Relaxed structures: Zn0.25Cd0.75Te/Hg0.6875Cd0.3125Te on MgTe(001)

Each layer is strained to the substrate's lattice, and an alloy is one quasirandom cell.

Bulk Zn0.25Cd0.75Te, strained in its (001) plane (12 Cd, 16 Te and 4 Zn atoms), relaxed in r2SCAN+rVV10:
32
Lattice="9.1245 0 0 0 9.1245 0 0 0 12.7366" pbc="T T T"
Zn 0.078 0.025 0.827
Cd 4.507 0.026 0.839
Cd 0.068 4.539 0.812
Cd 4.486 4.533 0.828
Te 6.958 0.015 2.264
Te 6.842 4.559 2.357
Te 2.187 0.001 2.475
Te 2.273 4.564 2.569
Zn 2.256 2.258 3.943
Cd 6.854 2.258 3.954
Zn 2.256 6.868 3.955
Cd 6.855 6.877 3.956
Te 4.45 2.271 5.442
Te 0.102 2.283 5.475
Te 0.108 6.844 5.505
Te 4.444 6.853 5.472
Cd 0.059 0.017 7.136
Cd 4.502 0.016 7.125
Cd 0.055 4.547 7.145
Cd 4.495 4.545 7.132
Te 6.842 0.003 8.697
Te 6.844 4.562 8.726
Te 2.282 0.103 8.853
Te 2.268 4.448 8.884
Zn 2.257 2.255 10.395
Cd 6.872 2.266 10.385
Cd 2.262 6.852 10.373
Cd 6.881 6.861 10.373
Te 4.454 2.277 11.878
Te 0.115 2.177 11.974
Te 4.564 6.843 11.971
Te 0.02 6.951 12.065

Bulk Hg0.6875Cd0.3125Te, strained in its (001) plane (5 Cd, 11 Hg and 16 Te atoms), relaxed in r2SCAN+rVV10:
32
Lattice="9.1245 0 0 0 9.1245 0 0 0 13.2898" pbc="T T T"
Hg 0 0 0.829
Cd 4.562 -0.001 0.831
Hg 0 4.563 0.829
Hg 4.563 4.563 0.83
Te 2.283 0 2.489
Te 6.84 0.001 2.489
Te 2.28 4.562 2.49
Te 6.845 4.562 2.492
Hg 2.281 2.281 4.153
Hg 6.843 2.281 4.154
Hg 2.281 6.843 4.152
Hg 6.843 6.844 4.153
Te 0 2.281 5.815
Te 4.562 2.283 5.818
Te 0 6.844 5.813
Te 4.562 6.84 5.818
Hg -0.001 0 7.476
Hg 4.563 -0.001 7.477
Hg 0 4.563 7.476
Cd 4.563 4.561 7.477
Te 6.844 0 9.145
Te 2.286 4.566 9.137
Te 6.838 4.562 9.141
Te 2.28 9.12 9.14
Hg 2.282 2.281 10.798
Cd 6.843 2.283 10.797
Cd 2.282 6.842 10.799
Cd 6.842 6.842 10.798
Te 4.568 2.277 12.46
Te 9.122 2.282 12.455
Te 0 6.844 12.451
Te 4.562 6.849 12.456

A superlattice of the two layers (23 Cd, 18 Hg, 48 Te and 7 Zn atoms), relaxed in r2SCAN:
96
Lattice="9.1245 0 0 0 9.1245 0 0 0 39.0396" pbc="T T T"
Zn 0.066 0.003 0.822
Cd 0.061 4.566 0.779
Cd 4.495 4.563 0.799
Cd 4.511 9.123 0.804
Te 6.843 4.579 2.343
Te 6.949 9.111 2.256
Te 2.189 9.117 2.446
Te 2.273 4.57 2.535
Zn 2.256 2.26 3.914
Cd 6.853 2.258 3.916
Zn 2.255 6.864 3.948
Cd 6.853 6.872 3.969
Te 0.1 2.281 5.449
Te 4.45 2.27 5.417
Te 0.113 6.843 5.504
Te 4.438 6.851 5.471
Cd 0.058 0.023 7.128
Cd 4.5 0.021 7.118
Cd 0.053 4.539 7.136
Cd 4.492 4.537 7.122
Te 6.84 0.003 8.695
Te 6.842 4.561 8.721
Te 2.28 0.102 8.848
Te 2.266 4.446 8.876
Zn 2.258 2.255 10.388
Cd 6.868 2.267 10.385
Cd 2.261 6.849 10.373
Cd 6.876 6.859 10.376
Te 4.449 2.279 11.88
Te 0.116 2.18 11.97
Te 4.558 6.84 11.982
Te 0.018 6.946 12.07
Zn 0.077 0.028 13.561
Cd 4.499 0.029 13.584
Cd 0.068 4.534 13.562
Cd 4.479 4.527 13.58
Te 6.958 0.03 14.998
Te 6.84 4.543 15.105
Te 2.178 0.009 15.226
Te 2.267 4.556 15.334
Zn 2.253 2.255 16.725
Cd 6.853 2.252 16.725
Zn 2.253 6.871 16.706
Cd 6.853 6.881 16.671
Te 4.45 2.252 18.219
Te 0.089 6.85 18.237
Te 4.459 6.877 18.193
Te 0.098 2.276 18.264
Hg 0.028 4.571 19.911
Hg 4.531 4.572 19.86
Hg 0.026 9.117 19.925
Cd 4.524 9.119 19.908
Te 6.828 4.565 21.516
Te 6.832 9.123 21.534
Te 2.293 4.567 21.595
Te 2.286 9.122 21.616
Hg 6.84 2.286 23.212
Hg 6.839 6.84 23.214
Hg 2.284 2.287 23.26
Hg 2.285 6.839 23.265
Te 4.577 2.284 24.91
Te 9.11 2.284 24.9
Te 4.577 6.838 24.913
Te 9.109 6.843 24.902
Hg 4.57 0 26.576
Hg 9.119 0.001 26.572
Cd 4.572 4.56 26.575
Hg 9.121 4.563 26.573
Te 2.289 4.567 28.232
Te 6.839 4.563 28.246
Te 2.283 9.119 28.242
Te 6.845 0.001 28.257
Hg 2.289 2.284 29.909
Cd 6.84 2.289 29.907
Cd 2.289 6.836 29.913
Cd 6.84 6.839 29.91
Te 4.573 2.292 31.586
Te 9.121 2.289 31.561
Te 0 6.838 31.557
Te 4.567 6.835 31.582
Cd 4.575 0 33.232
Hg 9.12 0.002 33.22
Hg 9.121 4.563 33.24
Hg 4.574 4.562 33.287
Te 2.282 0 34.863
Te 6.851 -0.001 34.9
Te 2.262 4.565 34.919
Te 6.872 4.566 34.955
Hg 2.25 2.26 36.552
Hg 6.888 2.261 36.6
Hg 2.25 6.867 36.558
Hg 6.889 6.867 36.609
Te 4.546 2.28 38.197
Te 4.545 6.845 38.195
Te 0.033 2.166 38.308
Te 0.035 6.963 38.307
